Relaxed structures: Ru(0001) on HfO2(111) (baddeleyite structure)

The metal film is strained to fit the substrate, and the learned potential PET-MAD placed it. DFT then relaxed the substrate's upper half and the film's two nearest planes, with the rest of the film rigid.

The substrate's slab alone (24 Hf and 48 O atoms), relaxed in r2SCAN+rVV10:
72
Lattice="7.2666 0 0 1.0642 13.4038 0 0 0 27.0438" pbc="T T F"
O 3.306 3.54 5.5
O 7.472 10.242 5.5
O 6.205 2.864 5.762
O 1.013 5.406 5.832
O 3.104 9.566 5.762
O 5.178 12.108 5.832
O 4.812 6.222 6.024
O 1.711 12.924 6.024
Hf 2.962 5.239 6.432
Hf 7.127 11.941 6.432
Hf 6.527 4.831 6.505
Hf 3.426 11.533 6.505
Hf 4.325 2.302 6.684
Hf 1.224 9.004 6.684
Hf 0.366 1.568 6.77
Hf 4.532 8.27 6.77
O 5.73 0.674 7.08
O 2.629 7.376 7.08
O 2.417 1.566 7.152
O 6.583 8.268 7.152
O 4.611 4.088 7.614
O 1.51 10.79 7.614
O 0.294 3.426 7.744
O 4.459 10.128 7.744
O 6.773 5.786 8.302
O 3.672 12.488 8.302
O 2.439 5.121 8.471
O 6.604 11.823 8.471
O 0.431 0.906 8.705
O 4.596 7.608 8.705
O 4.34 1.839 8.887
O 1.239 8.54 8.887
Hf 5.83 0.379 9.336
Hf 2.438 0.87 9.251
Hf 2.729 7.081 9.336
Hf 6.603 7.572 9.251
Hf 0.58 4.411 9.484
Hf 4.746 11.113 9.484
Hf 3.976 3.911 9.625
Hf 0.875 10.613 9.625
O 2.12 2.938 9.939
O 6.285 9.639 9.939
O 5.99 3.876 10.133
O 2.889 10.578 10.133
O 0.872 6.367 10.354
O 5.037 13.069 10.354
O 3.803 5.709 10.532
O 7.969 12.411 10.532
O 6.12 1.36 11.09
O 3.019 8.062 11.09
O 1.801 0.697 11.213
O 5.966 7.399 11.213
O 4.008 3.23 11.7
O 0.701 4.105 11.739
O 0.907 9.932 11.7
O 4.866 10.807 11.739
Hf 2.099 2.476 12.145
Hf 6.066 3.216 12.067
Hf 6.264 9.178 12.145
Hf 2.965 9.918 12.067
Hf 4.056 6.659 12.324
Hf 8.222 13.361 12.324
Hf 7.627 6.244 12.393
Hf 4.526 12.946 12.393
O 5.784 5.262 12.806
O 2.682 11.964 12.806
O 2.307 6.079 13.001
O 6.473 12.781 13.001
O 0.22 1.923 13.073
O 4.385 8.624 13.073
O 3.118 1.24 13.326
O 7.283 7.942 13.326

The strained film alone (64 Ru atoms), relaxed in r2SCAN+rVV10:
64
Lattice="7.2666 0 0 1.0642 13.4038 0 0 0 27.0438" pbc="T T F"
Ru 3.831 0.295 15.317
Ru 1.173 1.133 15.317
Ru 5.781 1.971 15.317
Ru 3.123 2.809 15.317
Ru 0.464 3.646 15.317
Ru 5.073 4.484 15.317
Ru 2.414 5.322 15.317
Ru 7.022 6.16 15.317
Ru 4.364 6.997 15.317
Ru 1.705 7.835 15.317
Ru 6.313 8.673 15.317
Ru 3.655 9.511 15.317
Ru 0.996 10.348 15.317
Ru 5.605 11.186 15.317
Ru 2.946 12.024 15.317
Ru 7.554 12.862 15.317
Ru 2.297 0.061 17.39
Ru 6.905 0.899 17.39
Ru 4.246 1.736 17.39
Ru 1.588 2.574 17.39
Ru 6.196 3.412 17.39
Ru 3.538 4.25 17.39
Ru 0.879 5.087 17.39
Ru 5.487 5.925 17.39
Ru 2.829 6.763 17.39
Ru 7.437 7.601 17.39
Ru 4.779 8.438 17.39
Ru 2.12 9.276 17.39
Ru 6.728 10.114 17.39
Ru 4.07 10.952 17.39
Ru 1.411 11.789 17.39
Ru 6.019 12.627 17.39
Ru 3.825 0.284 19.541
Ru 1.167 1.121 19.541
Ru 5.775 1.959 19.541
Ru 3.116 2.797 19.541
Ru 0.458 3.635 19.541
Ru 5.066 4.472 19.541
Ru 2.408 5.31 19.541
Ru 7.016 6.148 19.541
Ru 4.357 6.986 19.541
Ru 1.699 7.823 19.541
Ru 6.307 8.661 19.541
Ru 3.648 9.499 19.541
Ru 0.99 10.337 19.541
Ru 5.598 11.174 19.541
Ru 2.94 12.012 19.541
Ru 7.548 12.85 19.541
Ru 2.289 0.004 21.669
Ru 6.897 0.842 21.669
Ru 4.239 1.68 21.669
Ru 1.58 2.518 21.669
Ru 6.189 3.355 21.669
Ru 3.53 4.193 21.669
Ru 0.872 5.031 21.669
Ru 5.48 5.869 21.669
Ru 2.821 6.706 21.669
Ru 7.429 7.544 21.669
Ru 4.771 8.382 21.669
Ru 2.112 9.22 21.669
Ru 6.721 10.057 21.669
Ru 4.062 10.895 21.669
Ru 1.404 11.733 21.669
Ru 6.012 12.571 21.669
